Relaxed structures: Mg4IrCu

In Mg4IrCu, every Mg atom was replaced by Li, Zn or Ag. Each began in the structure of Mg4IrCu, and the atoms and the lattice relaxed within its symmetry.

Mg4IrCu (I422), relaxed in rev-vdW-DF2 (VASP):
{"group": "I422", "cell": {"a": 6.347, "c": 5.395}, "sites": [["Cu", "2b", 0, 0, 0.5], ["Ir", "2a", 0, 0, 0], ["Mg", "8j", 0.1775, 0.3225, 0.75]]}

Mg4IrCu (I422), relaxed in BEEF-vdW (VASP):
{"group": "I422", "cell": {"a": 6.394, "c": 5.452}, "sites": [["Cu", "2b", 0, 0, 0.5], ["Ir", "2a", 0, 0, 0], ["Mg", "8j", 0.1754, 0.3246, 0.75]]}

Mg4IrCu (I422), relaxed in HSE06 (our DFT code):
{"group": "I422", "cell": {"a": 6.342, "c": 5.428}, "sites": [["Cu", "2b", 0, 0, 0.5], ["Ir", "2a", 0, 0, 0], ["Mg", "8j", 0.18, 0.32, 0.75]]}

Mg4IrCu (I422), relaxed in LDA (SIESTA):
{"group": "I422", "cell": {"a": 6.267, "c": 5.264}, "sites": [["Cu", "2b", 0, 0, 0.5], ["Ir", "2a", 0, 0, 0], ["Mg", "8j", 0.175, 0.325, 0.75]]}

Li4IrCu (I422), relaxed in PBEsol (our DFT code):
{"group": "I422", "cell": {"a": 6.117, "c": 4.9}, "sites": [["Cu", "2b", 0, 0, 0.5], ["Ir", "2a", 0, 0, 0], ["Li", "8j", 0.1714, 0.3286, 0.75]]}

Li4IrCu (I422), relaxed in rev-vdW-DF2 (VASP):
{"group": "I422", "cell": {"a": 6.114, "c": 4.977}, "sites": [["Cu", "2b", 0, 0, 0.5], ["Ir", "2a", 0, 0, 0], ["Li", "8j", 0.1718, 0.3282, 0.75]]}

Li4IrCu (I422), relaxed in BEEF-vdW (VASP):
{"group": "I422", "cell": {"a": 6.101, "c": 5.069}, "sites": [["Cu", "2b", 0, 0, 0.5], ["Ir", "2a", 0, 0, 0], ["Li", "8j", 0.1704, 0.3296, 0.75]]}

Li4IrCu (I422), relaxed in HSE06 (our DFT code):
{"group": "I422", "cell": {"a": 6.105, "c": 4.998}, "sites": [["Cu", "2b", 0, 0, 0.5], ["Ir", "2a", 0, 0, 0], ["Li", "8j", 0.1729, 0.3271, 0.75]]}

Li4IrCu (I422), relaxed in LDA (SIESTA):
{"group": "I422", "cell": {"a": 5.975, "c": 4.888}, "sites": [["Cu", "2b", 0, 0, 0.5], ["Ir", "2a", 0, 0, 0], ["Li", "8j", 0.1696, 0.3305, 0.75]]}

Zn4IrCu (I4/mmm), relaxed in PBEsol (our DFT code):
{"group": "I4/mmm", "cell": {"a": 6.066, "c": 5.254}, "sites": [["Cu", "2b", 0, 0, 0.5], ["Ir", "2a", 0, 0, 0], ["Zn", "8f", 0.25, 0.25, 0.25]]}

Zn4IrCu (I4/mmm), relaxed in rev-vdW-DF2 (VASP):
{"group": "I4/mmm", "cell": {"a": 6.126, "c": 5.317}, "sites": [["Cu", "2b", 0, 0, 0.5], ["Ir", "2a", 0, 0, 0], ["Zn", "8f", 0.25, 0.25, 0.25]]}

Zn4IrCu (I4/mmm), relaxed in BEEF-vdW (VASP):
{"group": "I4/mmm", "cell": {"a": 6.216, "c": 5.384}, "sites": [["Cu", "2b", 0, 0, 0.5], ["Ir", "2a", 0, 0, 0], ["Zn", "8f", 0.25, 0.25, 0.25]]}

Zn4IrCu (I4/mmm), relaxed in HSE06 (our DFT code):
{"group": "I4/mmm", "cell": {"a": 6.132, "c": 5.334}, "sites": [["Cu", "2b", 0, 0, 0.5], ["Ir", "2a", 0, 0, 0], ["Zn", "8f", 0.25, 0.25, 0.25]]}

Zn4IrCu (I4/mmm), relaxed in LDA (SIESTA):
{"group": "I4/mmm", "cell": {"a": 5.978, "c": 5.206}, "sites": [["Cu", "2b", 0, 0, 0.5], ["Ir", "2a", 0, 0, 0], ["Zn", "8f", 0.25, 0.25, 0.25]]}

Ag4IrCu (I422), unstable to distortion according to a learned potential, relaxed in PBEsol (our DFT code):
{"group": "I422", "cell": {"a": 6.321, "c": 4.914}, "sites": [["Ag", "8j", 0.1546, 0.3454, 0.75], ["Cu", "2b", 0, 0, 0.5], ["Ir", "2a", 0, 0, 0]]}

Ag4IrCu (I422), unstable to distortion according to a learned potential, relaxed in rev-vdW-DF2 (VASP):
{"group": "I422", "cell": {"a": 6.386, "c": 4.965}, "sites": [["Ag", "8j", 0.1544, 0.3456, 0.75], ["Cu", "2b", 0, 0, 0.5], ["Ir", "2a", 0, 0, 0]]}

Ag4IrCu (I422), unstable to distortion according to a learned potential, relaxed in BEEF-vdW (VASP):
{"group": "I422", "cell": {"a": 6.532, "c": 5.05}, "sites": [["Ag", "8j", 0.1556, 0.3444, 0.75], ["Cu", "2b", 0, 0, 0.5], ["Ir", "2a", 0, 0, 0]]}

Ag4IrCu (I422), unstable to distortion according to a learned potential, relaxed in HSE06 (our DFT code):
{"group": "I422", "cell": {"a": 6.424, "c": 4.996}, "sites": [["Ag", "8j", 0.1561, 0.3439, 0.75], ["Cu", "2b", 0, 0, 0.5], ["Ir", "2a", 0, 0, 0]]}

Ag4IrCu (I422), unstable to distortion according to a learned potential, relaxed in LDA (SIESTA):
{"group": "I422", "cell": {"a": 6.26, "c": 4.87}, "sites": [["Ag", "8j", 0.1541, 0.3459, 0.75], ["Cu", "2b", 0, 0, 0.5], ["Ir", "2a", 0, 0, 0]]}

Ag4IrCu (I422), held on the lattice of Mg4IrCu, relaxed in r2SCAN (our DFT code):
{"group": "I422", "cell": {"a": 6.335, "c": 5.375}, "sites": [["Ag", "8j", 0.1616, 0.3384, 0.75], ["Cu", "2b", 0, 0, 0.5], ["Ir", "2a", 0, 0, 0]]}

Ag4IrCu (I422), held on the lattice of Mg4IrCu, relaxed in PBEsol (our DFT code):
{"group": "I422", "cell": {"a": 6.339, "c": 5.338}, "sites": [["Ag", "8j", 0.1623, 0.3377, 0.75], ["Cu", "2b", 0, 0, 0.5], ["Ir", "2a", 0, 0, 0]]}

Ag4IrCu (I422), held on the lattice of Mg4IrCu, relaxed in rev-vdW-DF2 (VASP):
{"group": "I422", "cell": {"a": 6.347, "c": 5.395}, "sites": [["Ag", "8j", 0.1605, 0.3395, 0.75], ["Cu", "2b", 0, 0, 0.5], ["Ir", "2a", 0, 0, 0]]}

Ag4IrCu (I422), held on the lattice of Mg4IrCu, relaxed in BEEF-vdW (VASP):
{"group": "I422", "cell": {"a": 6.394, "c": 5.451}, "sites": [["Ag", "8j", 0.1602, 0.3398, 0.75], ["Cu", "2b", 0, 0, 0.5], ["Ir", "2a", 0, 0, 0]]}

Ag4IrCu (I422), held on the lattice of Mg4IrCu, relaxed in HSE06 (our DFT code):
{"group": "I422", "cell": {"a": 6.343, "c": 5.428}, "sites": [["Ag", "8j", 0.1625, 0.3375, 0.75], ["Cu", "2b", 0, 0, 0.5], ["Ir", "2a", 0, 0, 0]]}

Ag4IrCu (I422), held on the lattice of Mg4IrCu, relaxed in LDA (SIESTA):
{"group": "I422", "cell": {"a": 6.267, "c": 5.264}, "sites": [["Ag", "8j", 0.1595, 0.3405, 0.75], ["Cu", "2b", 0, 0, 0.5], ["Ir", "2a", 0, 0, 0]]}
